Relaxed structures from a DFT study of Al(CH3)2 adsorbed on Al-terminated θ-CuAl2(001) precovered with 6.8 CH3 per nm²

They can include metastable forms and reference structures, such as a clean host or a free molecule. Learned potentials proposed many of the starting structures, and made any amorphous part.

A slab (Al65C12Cu24H36), relaxed in rev-vdW-DF2 with the first 48 atoms held:
137
Lattice="12.0884 0 0 0 12.0884 0 0 0 25" pbc="T T F"
Al 3.979 0.957 6
Al 10.023 0.957 6
Al 0.957 2.065 6
Al 7.001 2.065 6
Al 5.088 3.979 6
Al 11.132 3.979 6
Al 2.065 5.088 6
Al 8.11 5.088 6
Al 3.979 7.001 6
Al 10.023 7.001 6
Al 0.957 8.11 6
Al 7.001 8.11 6
Al 5.088 10.023 6
Al 11.132 10.023 6
Al 2.065 11.132 6
Al 8.11 11.132 6
Cu 0 0 7.218
Cu 6.044 0 7.218
Cu 3.022 3.022 7.218
Cu 9.066 3.022 7.218
Cu 0 6.044 7.218
Cu 6.044 6.044 7.218
Cu 3.022 9.066 7.218
Cu 9.066 9.066 7.218
Al 2.065 0.957 8.435
Al 8.11 0.957 8.435
Al 5.088 2.065 8.435
Al 11.132 2.065 8.435
Al 0.957 3.979 8.435
Al 7.001 3.979 8.435
Al 3.979 5.088 8.435
Al 10.023 5.088 8.435
Al 2.065 7.001 8.435
Al 8.11 7.001 8.435
Al 5.088 8.11 8.435
Al 11.132 8.11 8.435
Al 0.957 10.023 8.435
Al 7.001 10.023 8.435
Al 3.979 11.132 8.435
Al 10.023 11.132 8.435
Cu 0 0 9.653
Cu 6.044 0 9.653
Cu 3.022 3.022 9.653
Cu 9.066 3.022 9.653
Cu 0 6.044 9.653
Cu 6.044 6.044 9.653
Cu 3.022 9.066 9.653
Cu 9.066 9.066 9.653
Al 0.878 2.101 10.722
Al 5.167 3.943 10.722
Al 3.977 0.919 10.839
Al 10.027 1.004 10.836
Al 8.105 5.039 10.837
Al 2.066 5.125 10.839
Al 3.993 7.036 10.832
Al 10.032 6.988 10.767
Al 6.941 8.181 10.843
Al 11.19 9.953 10.844
Al 2.051 11.096 10.83
Al 8.101 11.145 10.766
Al 7.08 2.016 10.852
Al 11.051 4.029 10.852
Al 0.98 8.082 10.996
Al 5.063 10.052 10.999
Cu 12.056 0.004 12.076
Cu 3.021 3.02 12.118
Cu 6.075 6.042 12.077
Cu 9.066 9.066 12.063
Cu 6.042 0.019 12.18
Cu 9.065 3.022 12.248
Cu 12.087 6.027 12.178
Cu 3.022 9.065 12.207
Al 5.349 2.344 12.948
Al 0.692 3.7 12.943
Al 8.271 6.818 12.893
Al 9.859 11.312 12.894
Al 2.114 0.885 12.969
Al 3.929 5.156 12.969
Al 4.796 7.747 13.425
Al 10.781 7.776 13.413
Al 1.242 10.38 13.419
Al 7.343 10.351 13.403
Al 1.933 7.054 13.483
Al 4.105 11.076 13.487
Al 7.906 1.173 13.599
Al 10.966 1.784 13.597
Al 7.163 4.258 13.597
Al 10.226 4.869 13.597
Al 3.025 3.024 14.68
C 10.624 8.287 15.333
C 7.486 9.831 15.321
C 5.178 7.571 15.371
H 7.898 8.816 15.391
H 10.206 9.3 15.402
C 0.853 10.544 15.363
C 10.998 1.316 15.544
H 5.116 1.494 15.512
C 7.14 4.731 15.544
C 1.897 7.123 15.478
H 11.863 10.585 15.549
C 4.136 10.997 15.483
C 7.663 1.114 15.585
H 0.937 4.507 15.582
C 10.485 4.916 15.581
H 6.256 7.513 15.556
H 10.65 0.292 15.738
H 7.511 5.747 15.739
H 4.738 6.616 15.691
H 1.28 11.505 15.688
H 6.819 0.459 15.838
H 11.322 5.583 15.828
H 2.572 6.341 15.849
H 9.899 7.599 15.794
H 2.28 8.084 15.847
H 3.769 10.028 15.845
H 8.211 10.515 15.788
H 12.042 1.375 15.888
C 4.386 2.22 15.879
C 1.693 3.798 15.928
H 6.094 4.697 15.886
H 0.909 6.947 15.92
H 11.548 8.251 15.916
H 6.558 9.87 15.897
H 5.119 11.19 15.931
H 3.445 11.764 15.855
H 8.56 0.684 16.049
H 7.476 2.092 16.043
H 10.693 3.938 16.028
H 4.761 8.366 15.998
H 1.283 9.752 15.986
H 9.588 5.327 16.06
H 10.394 1.997 16.158
H 7.726 4.035 16.158
H 1.17 2.961 16.419
H 4.943 3.041 16.36
H 3.795 1.72 16.667
H 2.295 4.305 16.703

A slab (Al65C12Cu24H36), relaxed in rev-vdW-DF2 with the first 48 atoms held:
137
Lattice="12.0884 0 0 0 12.0884 0 0 0 25" pbc="T T F"
Al 3.979 0.957 6
Al 10.023 0.957 6
Al 0.957 2.065 6
Al 7.001 2.065 6
Al 5.088 3.979 6
Al 11.132 3.979 6
Al 2.065 5.088 6
Al 8.11 5.088 6
Al 3.979 7.001 6
Al 10.023 7.001 6
Al 0.957 8.11 6
Al 7.001 8.11 6
Al 5.088 10.023 6
Al 11.132 10.023 6
Al 2.065 11.132 6
Al 8.11 11.132 6
Cu 0 0 7.218
Cu 6.044 0 7.218
Cu 3.022 3.022 7.218
Cu 9.066 3.022 7.218
Cu 0 6.044 7.218
Cu 6.044 6.044 7.218
Cu 3.022 9.066 7.218
Cu 9.066 9.066 7.218
Al 2.065 0.957 8.435
Al 8.11 0.957 8.435
Al 5.088 2.065 8.435
Al 11.132 2.065 8.435
Al 0.957 3.979 8.435
Al 7.001 3.979 8.435
Al 3.979 5.088 8.435
Al 10.023 5.088 8.435
Al 2.065 7.001 8.435
Al 8.11 7.001 8.435
Al 5.088 8.11 8.435
Al 11.132 8.11 8.435
Al 0.957 10.023 8.435
Al 7.001 10.023 8.435
Al 3.979 11.132 8.435
Al 10.023 11.132 8.435
Cu 0 0 9.653
Cu 6.044 0 9.653
Cu 3.022 3.022 9.653
Cu 9.066 3.022 9.653
Cu 0 6.044 9.653
Cu 6.044 6.044 9.653
Cu 3.022 9.066 9.653
Cu 9.066 9.066 9.653
Al 11.156 3.932 10.706
Al 3.975 0.939 10.839
Al 10.063 0.992 10.841
Al 0.975 2.047 10.82
Al 6.961 2.092 10.828
Al 2.097 5.106 10.84
Al 8.128 5.108 10.813
Al 3.976 6.979 10.845
Al 6.968 8.147 10.839
Al 0.916 8.167 10.788
Al 5.089 10.004 10.849
Al 2.086 11.163 10.82
Al 8.13 11.167 10.781
Al 5.084 3.963 10.859
Al 10.065 7.05 10.861
Al 11.069 10.09 10.887
Cu 2.979 2.993 12.109
Cu 9.024 3.085 12.126
Cu 6.099 6.026 12.116
Cu 0.105 6.155 12.124
Cu 2.989 9.046 12.092
Cu 6.06 12.065 12.089
Cu 12.083 0.117 12.196
Cu 9.023 9.199 12.164
Al 8.329 0.87 12.895
Al 0.662 3.914 12.915
Al 0.785 10.01 12.924
Al 10.158 5.103 13.046
Al 8.283 7.058 13.033
Al 5.054 2.053 13.121
Al 3.954 5.122 13.081
Al 5.041 8.101 13.112
Al 3.956 11.152 13.092
Al 10.959 8.066 13.358
Al 1.576 1.508 13.6
Al 10.847 2.019 13.579
Al 7.484 4.499 13.582
Al 1.61 7.558 13.611
Al 7.432 10.563 13.573
Al 10.247 11.054 13.585
C 5.606 1.894 15.029
C 3.448 5.02 15.005
C 5.604 7.981 15.018
C 3.419 11.055 15.01
H 2.362 4.884 15.128
H 6.682 8.168 15.119
H 2.327 10.964 15.127
H 6.69 2.025 15.16
H 5.384 0.852 15.295
H 5.438 6.933 15.309
H 3.921 4.094 15.366
H 3.847 10.105 15.364
C 10.305 1.96 15.508
Al 10.117 6.792 15.518
C 10.701 10.767 15.523
C 1.771 1.622 15.585
C 7.263 4.532 15.565
C 1.833 7.704 15.59
C 7.197 10.702 15.551
H 9.398 1.365 15.691
H 5.096 2.55 15.746
H 11.958 4.812 15.676
H 3.767 5.846 15.651
H 5.089 8.631 15.738
H 3.765 11.857 15.671
H 10.086 2.997 15.801
H 10.74 9.698 15.783
H 11.685 11.206 15.753
H 2.827 1.721 15.874
H 1.242 2.523 15.931
H 6.213 4.406 15.859
H 7.586 5.513 15.942
H 2.876 7.936 15.851
H 1.206 8.539 15.942
H 6.148 10.599 15.859
H 7.538 11.705 15.854
H 1.35 0.754 16.114
H 7.858 3.756 16.07
H 1.539 6.796 16.13
H 7.795 9.964 16.102
H 11.099 1.581 16.166
H 9.956 11.244 16.176
C 11.26 5.371 16.317
H 7.966 7.897 16.671
H 10.636 4.65 16.867
C 8.964 7.536 16.949
H 11.856 5.913 17.074
H 9.496 8.381 17.419
H 8.837 6.758 17.72

A slab (Al65C12Cu24H36), relaxed in rev-vdW-DF2 with the first 48 atoms held:
137
Lattice="12.0884 0 0 0 12.0884 0 0 0 25" pbc="T T F"
Al 3.979 0.957 6
Al 10.023 0.957 6
Al 0.957 2.065 6
Al 7.001 2.065 6
Al 5.088 3.979 6
Al 11.132 3.979 6
Al 2.065 5.088 6
Al 8.11 5.088 6
Al 3.979 7.001 6
Al 10.023 7.001 6
Al 0.957 8.11 6
Al 7.001 8.11 6
Al 5.088 10.023 6
Al 11.132 10.023 6
Al 2.065 11.132 6
Al 8.11 11.132 6
Cu 0 0 7.218
Cu 6.044 0 7.218
Cu 3.022 3.022 7.218
Cu 9.066 3.022 7.218
Cu 0 6.044 7.218
Cu 6.044 6.044 7.218
Cu 3.022 9.066 7.218
Cu 9.066 9.066 7.218
Al 2.065 0.957 8.435
Al 8.11 0.957 8.435
Al 5.088 2.065 8.435
Al 11.132 2.065 8.435
Al 0.957 3.979 8.435
Al 7.001 3.979 8.435
Al 3.979 5.088 8.435
Al 10.023 5.088 8.435
Al 2.065 7.001 8.435
Al 8.11 7.001 8.435
Al 5.088 8.11 8.435
Al 11.132 8.11 8.435
Al 0.957 10.023 8.435
Al 7.001 10.023 8.435
Al 3.979 11.132 8.435
Al 10.023 11.132 8.435
Cu 0 0 9.653
Cu 6.044 0 9.653
Cu 3.022 3.022 9.653
Cu 9.066 3.022 9.653
Cu 0 6.044 9.653
Cu 6.044 6.044 9.653
Cu 3.022 9.066 9.653
Cu 9.066 9.066 9.653
Al 0.879 2.104 10.727
Al 5.167 3.938 10.724
Al 10.017 0.998 10.819
Al 8.113 5.044 10.82
Al 2.055 5.117 10.848
Al 3.978 7.019 10.807
Al 10.038 7.002 10.789
Al 6.938 8.176 10.839
Al 11.192 9.954 10.842
Al 2.07 11.111 10.807
Al 8.091 11.13 10.789
Al 3.991 0.927 10.854
Al 7.084 2.01 10.856
Al 11.052 4.033 10.854
Al 0.977 8.08 10.998
Al 5.067 10.051 10.998
Cu 12.06 0.018 12.052
Cu 3.024 3.018 12.122
Cu 6.068 6.022 12.056
Cu 9.061 9.066 12.096
Cu 6.05 0.009 12.214
Cu 9.071 3.022 12.225
Cu 12.076 6.038 12.209
Cu 3.023 9.058 12.174
Al 5.351 2.334 12.949
Al 0.703 3.72 12.944
Al 8.242 6.803 12.888
Al 9.884 11.329 12.888
Al 2.108 0.857 12.973
Al 3.926 5.171 12.974
Al 4.852 7.8 13.343
Al 1.16 10.293 13.314
Al 1.958 7.073 13.488
Al 10.718 7.722 13.491
Al 7.407 10.412 13.49
Al 4.075 11.041 13.482
Al 7.937 1.208 13.604
Al 11.005 1.785 13.592
Al 7.145 4.259 13.598
Al 10.202 4.837 13.603
Al 3.032 2.975 14.669
C 0.666 10.354 15.237
C 5.342 7.743 15.267
H 11.738 10.758 15.337
H 6.361 7.35 15.37
C 10.464 8.07 15.438
C 7.627 10.074 15.443
H 5.013 1.301 15.457
C 11.197 1.341 15.535
H 1.1 4.646 15.543
C 6.979 4.702 15.543
C 1.954 7.196 15.483
C 4.042 10.888 15.476
C 7.912 1.332 15.602
C 10.271 4.715 15.599
H 0.167 1.075 15.687
H 5.92 4.951 15.719
H 9.459 7.701 15.695
H 7.563 9.01 15.693
H 10.486 9.14 15.671
H 8.639 10.414 15.707
H 1.349 11.068 15.72
C 4.379 2.106 15.844
H 4.665 7.023 15.75
H 2.379 8.153 15.818
H 5.272 8.692 15.805
H 0.724 9.405 15.776
H 3.592 9.934 15.78
H 10.589 0.491 15.871
H 8.493 2.202 15.934
H 9.708 3.84 15.949
C 1.759 3.852 15.912
H 7.579 5.564 15.864
H 2.6 6.397 15.869
H 0.965 7.074 15.942
H 3.404 11.693 15.865
H 8.391 0.44 16.023
H 6.906 1.408 16.03
H 11.29 4.648 16
H 9.796 5.603 16.033
H 5.023 10.98 15.957
H 11.186 7.557 16.085
H 6.914 10.626 16.069
H 10.967 2.2 16.179
H 7.241 3.85 16.184
H 5.028 2.886 16.272
H 1.135 3.072 16.375
H 3.782 1.681 16.671
H 2.389 4.291 16.706

A slab (Al65C12Cu24H36), relaxed in rev-vdW-DF2 with the first 48 atoms held:
137
Lattice="12.0884 0 0 0 12.0884 0 0 0 25" pbc="T T F"
Al 3.979 0.957 6
Al 10.023 0.957 6
Al 0.957 2.065 6
Al 7.001 2.065 6
Al 5.088 3.979 6
Al 11.132 3.979 6
Al 2.065 5.088 6
Al 8.11 5.088 6
Al 3.979 7.001 6
Al 10.023 7.001 6
Al 0.957 8.11 6
Al 7.001 8.11 6
Al 5.088 10.023 6
Al 11.132 10.023 6
Al 2.065 11.132 6
Al 8.11 11.132 6
Cu 0 0 7.218
Cu 6.044 0 7.218
Cu 3.022 3.022 7.218
Cu 9.066 3.022 7.218
Cu 0 6.044 7.218
Cu 6.044 6.044 7.218
Cu 3.022 9.066 7.218
Cu 9.066 9.066 7.218
Al 2.065 0.957 8.435
Al 8.11 0.957 8.435
Al 5.088 2.065 8.435
Al 11.132 2.065 8.435
Al 0.957 3.979 8.435
Al 7.001 3.979 8.435
Al 3.979 5.088 8.435
Al 10.023 5.088 8.435
Al 2.065 7.001 8.435
Al 8.11 7.001 8.435
Al 5.088 8.11 8.435
Al 11.132 8.11 8.435
Al 0.957 10.023 8.435
Al 7.001 10.023 8.435
Al 3.979 11.132 8.435
Al 10.023 11.132 8.435
Cu 0 0 9.653
Cu 6.044 0 9.653
Cu 3.022 3.022 9.653
Cu 9.066 3.022 9.653
Cu 0 6.044 9.653
Cu 6.044 6.044 9.653
Cu 3.022 9.066 9.653
Cu 9.066 9.066 9.653
Al 0.878 2.106 10.725
Al 5.166 3.94 10.727
Al 3.99 0.928 10.85
Al 10.02 1.001 10.82
Al 8.116 5.046 10.819
Al 3.975 7.021 10.807
Al 10.041 7.002 10.788
Al 6.94 8.178 10.842
Al 11.194 9.956 10.84
Al 2.067 11.114 10.807
Al 8.095 11.131 10.789
Al 7.082 2.011 10.854
Al 11.05 4.035 10.856
Al 2.054 5.117 10.852
Al 0.977 8.082 10.998
Al 5.068 10.053 10.998
Cu 12.065 0.021 12.056
Cu 3.022 3.026 12.122
Cu 6.073 6.026 12.052
Cu 9.069 9.067 12.096
Cu 6.057 0.008 12.21
Cu 9.065 3.024 12.225
Cu 12.083 6.036 12.213
Cu 3.022 9.073 12.174
Al 5.345 2.328 12.945
Al 0.697 3.712 12.948
Al 8.249 6.803 12.888
Al 9.89 11.33 12.888
Al 2.118 0.873 12.973
Al 3.935 5.186 12.973
Al 4.882 7.836 13.316
Al 1.192 10.331 13.343
Al 1.969 7.091 13.484
Al 10.727 7.723 13.488
Al 7.414 10.413 13.492
Al 4.086 11.058 13.487
Al 7.934 1.209 13.603
Al 10.991 1.787 13.596
Al 7.132 4.261 13.595
Al 10.199 4.838 13.605
Al 3.02 3.058 14.669
C 5.378 7.776 15.238
H 6.394 7.374 15.338
C 0.704 10.39 15.267
C 10.504 8.07 15.438
C 7.666 10.069 15.441
H 11.774 10.786 15.371
C 11.163 1.346 15.542
H 4.96 1.382 15.519
H 1.049 4.728 15.478
C 6.948 4.707 15.538
C 1.998 7.238 15.478
C 4.087 10.93 15.482
C 7.874 1.333 15.6
C 10.236 4.715 15.602
H 0.134 1.099 15.713
H 5.891 4.976 15.695
H 4.696 7.062 15.723
H 9.495 7.723 15.704
H 7.637 9 15.678
H 10.558 9.136 15.681
H 8.672 10.433 15.697
H 1.383 11.108 15.75
H 2.443 8.194 15.786
H 5.319 8.725 15.777
H 0.771 9.441 15.805
H 3.659 9.973 15.812
H 10.564 0.485 15.866
C 4.309 2.178 15.895
H 8.439 2.209 15.944
C 1.688 3.925 15.861
H 9.646 3.853 15.94
H 7.559 5.556 15.869
H 2.639 6.435 15.866
H 5.076 11.048 15.942
H 3.443 11.73 15.869
H 8.355 0.446 16.031
H 6.859 1.399 16.008
H 11.244 4.627 16.023
H 9.77 5.614 16.026
H 1.016 7.139 15.958
H 11.221 7.53 16.069
H 6.947 10.59 16.085
H 10.904 2.199 16.182
H 7.18 3.849 16.181
H 4.941 2.957 16.35
H 1.045 3.145 16.296
H 3.687 1.743 16.697
H 2.292 4.354 16.681

A slab (Al65C12Cu24H36), relaxed in rev-vdW-DF2 with the first 48 atoms held:
137
Lattice="12.0884 0 0 0 12.0884 0 0 0 25" pbc="T T F"
Al 3.979 0.957 6
Al 10.023 0.957 6
Al 0.957 2.065 6
Al 7.001 2.065 6
Al 5.088 3.979 6
Al 11.132 3.979 6
Al 2.065 5.088 6
Al 8.11 5.088 6
Al 3.979 7.001 6
Al 10.023 7.001 6
Al 0.957 8.11 6
Al 7.001 8.11 6
Al 5.088 10.023 6
Al 11.132 10.023 6
Al 2.065 11.132 6
Al 8.11 11.132 6
Cu 0 0 7.218
Cu 6.044 0 7.218
Cu 3.022 3.022 7.218
Cu 9.066 3.022 7.218
Cu 0 6.044 7.218
Cu 6.044 6.044 7.218
Cu 3.022 9.066 7.218
Cu 9.066 9.066 7.218
Al 2.065 0.957 8.435
Al 8.11 0.957 8.435
Al 5.088 2.065 8.435
Al 11.132 2.065 8.435
Al 0.957 3.979 8.435
Al 7.001 3.979 8.435
Al 3.979 5.088 8.435
Al 10.023 5.088 8.435
Al 2.065 7.001 8.435
Al 8.11 7.001 8.435
Al 5.088 8.11 8.435
Al 11.132 8.11 8.435
Al 0.957 10.023 8.435
Al 7.001 10.023 8.435
Al 3.979 11.132 8.435
Al 10.023 11.132 8.435
Cu 0 0 9.653
Cu 6.044 0 9.653
Cu 3.022 3.022 9.653
Cu 9.066 3.022 9.653
Cu 0 6.044 9.653
Cu 6.044 6.044 9.653
Cu 3.022 9.066 9.653
Cu 9.066 9.066 9.653
Al 9.961 6.922 10.723
Al 0.956 2.076 10.783
Al 7.049 2.054 10.82
Al 5.097 3.988 10.776
Al 11.085 3.996 10.844
Al 2.139 5.151 10.819
Al 0.987 8.106 10.786
Al 6.936 8.12 10.836
Al 5.05 10.028 10.796
Al 11.167 10.053 10.79
Al 8.141 11.175 10.822
Al 3.931 0.902 10.86
Al 10.068 1.026 10.91
Al 8.047 5.024 10.886
Al 4.01 7.042 10.968
Al 2.05 11.112 10.988
Cu 3.04 3.041 12.09
Cu 12.084 6.049 12.073
Cu 9.002 9.07 12.099
Cu 6.089 12.084 12.099
Cu 0.046 0.066 12.162
Cu 9.067 3.05 12.224
Cu 6.034 6.045 12.173
Cu 2.958 9.055 12.182
Al 5.309 2.218 12.899
Al 0.789 3.892 12.901
Al 11.222 8.245 12.854
Al 8.342 6.829 12.982
Al 9.943 11.332 13.017
Al 6.875 9.939 13.159
Al 4.249 10.854 13.301
Al 7.886 1.154 13.529
Al 1.691 1.425 13.495
Al 4.379 4.689 13.482
Al 1.629 7.372 13.459
Al 4.965 8.004 13.463
Al 0.918 10.208 13.521
Al 10.945 1.945 13.571
Al 7.239 4.215 13.602
Al 10.279 4.972 13.569
Al 9.101 9.349 14.589
H 6.583 10.821 15.23
C 4.115 11.373 15.212
H 4.721 0.18 15.41
C 2.043 1.683 15.445
C 4.01 4.444 15.429
C 1.572 7.063 15.42
C 4.867 7.711 15.438
C 7.353 10.061 15.431
C 7.512 1.261 15.5
C 10.782 1.52 15.528
C 10.792 4.883 15.507
C 0.868 10.359 15.513
H 3.095 11.579 15.538
H 3.118 1.762 15.644
H 2.934 4.403 15.64
C 7.38 4.668 15.556
H 11.883 4.861 15.64
H 10.771 0.433 15.709
H 6.462 1.031 15.73
H 1.584 2.645 15.722
H 4.426 3.461 15.696
H 7.276 5.755 15.703
H 1.998 6.102 15.732
H 0.516 7.068 15.721
H 4.054 7.051 15.748
H 5.811 7.266 15.789
H 4.499 10.556 15.84
H 7.719 2.265 15.889
H 6.862 9.215 15.929
H 0.107 9.65 15.867
H 0.57 11.359 15.852
H 9.869 1.941 15.964
H 10.379 4.005 16.017
H 8.338 4.368 15.997
H 10.405 5.778 16.017
H 2.087 7.865 15.963
H 10.8 7.92 16.025
H 4.723 8.666 15.961
H 1.813 10.089 16.003
H 8.146 0.558 16.055
H 1.624 0.91 16.098
H 11.637 1.948 16.067
H 6.576 4.175 16.12
H 4.476 5.192 16.077
C 9.879 8.49 16.191
H 7.987 10.569 16.183
H 9.127 7.809 16.623
H 10.095 9.272 16.939

A slab (Al64C10Cu24H30), relaxed in rev-vdW-DF2 with the first 48 atoms held:
128
Lattice="12.0884 0 0 0 12.0884 0 0 0 25" pbc="T T F"
Al 3.979 0.957 6
Al 10.023 0.957 6
Al 0.957 2.065 6
Al 7.001 2.065 6
Al 5.088 3.979 6
Al 11.132 3.979 6
Al 2.065 5.088 6
Al 8.11 5.088 6
Al 3.979 7.001 6
Al 10.023 7.001 6
Al 0.957 8.11 6
Al 7.001 8.11 6
Al 5.088 10.023 6
Al 11.132 10.023 6
Al 2.065 11.132 6
Al 8.11 11.132 6
Cu 0 0 7.218
Cu 6.044 0 7.218
Cu 3.022 3.022 7.218
Cu 9.066 3.022 7.218
Cu 0 6.044 7.218
Cu 6.044 6.044 7.218
Cu 3.022 9.066 7.218
Cu 9.066 9.066 7.218
Al 2.065 0.957 8.435
Al 8.11 0.957 8.435
Al 5.088 2.065 8.435
Al 11.132 2.065 8.435
Al 0.957 3.979 8.435
Al 7.001 3.979 8.435
Al 3.979 5.088 8.435
Al 10.023 5.088 8.435
Al 2.065 7.001 8.435
Al 8.11 7.001 8.435
Al 5.088 8.11 8.435
Al 11.132 8.11 8.435
Al 0.957 10.023 8.435
Al 7.001 10.023 8.435
Al 3.979 11.132 8.435
Al 10.023 11.132 8.435
Cu 0 0 9.653
Cu 6.044 0 9.653
Cu 3.022 3.022 9.653
Cu 9.066 3.022 9.653
Cu 0 6.044 9.653
Cu 6.044 6.044 9.653
Cu 3.022 9.066 9.653
Cu 9.066 9.066 9.653
Al 11.155 3.932 10.716
Al 10.002 6.972 10.738
Al 10.064 1.001 10.843
Al 0.979 2.052 10.824
Al 6.966 2.092 10.832
Al 5.081 3.963 10.849
Al 2.101 5.107 10.837
Al 8.088 5.07 10.83
Al 6.956 8.147 10.835
Al 0.923 8.174 10.782
Al 2.111 11.177 10.812
Al 8.127 11.18 10.778
Al 3.981 0.949 10.852
Al 3.983 6.983 10.85
Al 5.089 10.008 10.86
Al 11.064 10.118 10.891
Cu 2.983 3.001 12.108
Cu 9.033 3.083 12.136
Cu 6.083 6.013 12.117
Cu 0.104 6.153 12.117
Cu 3.002 9.038 12.113
Cu 6.061 12.083 12.095
Cu 12.074 0.13 12.205
Cu 8.988 9.22 12.163
Al 8.336 0.869 12.912
Al 0.663 3.922 12.921
Al 0.851 10.076 12.943
Al 10.142 5.148 13.024
Al 8.289 7.05 12.969
Al 11.058 8.183 12.995
Al 5.083 2.095 13.109
Al 3.939 5.122 13.085
Al 5.075 8.093 13.134
Al 4 11.135 13.122
Al 1.583 1.512 13.588
Al 10.844 2.037 13.6
Al 7.51 4.525 13.599
Al 1.586 7.572 13.618
Al 7.393 10.562 13.576
Al 10.24 11.046 13.591
C 5.648 1.987 15.017
C 3.42 5.05 15.008
C 3.464 11.017 15.04
H 6.743 2.002 15.124
H 2.34 4.868 15.122
C 5.609 7.928 15.052
H 6.686 8.102 15.197
H 2.369 11.023 15.165
H 5.317 0.991 15.346
H 5.425 6.876 15.309
H 3.931 4.156 15.399
H 3.807 10.022 15.361
C 10.633 10.656 15.522
C 1.816 1.602 15.569
C 10.431 2.042 15.563
C 7.413 4.595 15.59
H 3.693 5.904 15.637
C 1.598 7.612 15.613
C 7.199 10.65 15.563
H 5.23 2.733 15.705
H 3.882 11.766 15.723
H 2.878 1.658 15.845
H 9.405 1.713 15.789
H 5.072 8.562 15.77
H 10.423 9.604 15.777
H 11.688 10.856 15.771
H 1.327 2.522 15.926
H 10.54 3.079 15.925
H 7.916 5.517 15.919
H 0.983 8.465 15.941
H 6.152 10.563 15.881
H 7.572 11.631 15.894
H 6.377 4.628 15.957
H 1.169 6.697 16.048
H 2.608 7.748 16.027
H 1.365 0.751 16.099
H 11.123 1.412 16.14
H 7.922 3.743 16.064
H 7.783 9.874 16.079
H 10.01 11.289 16.171
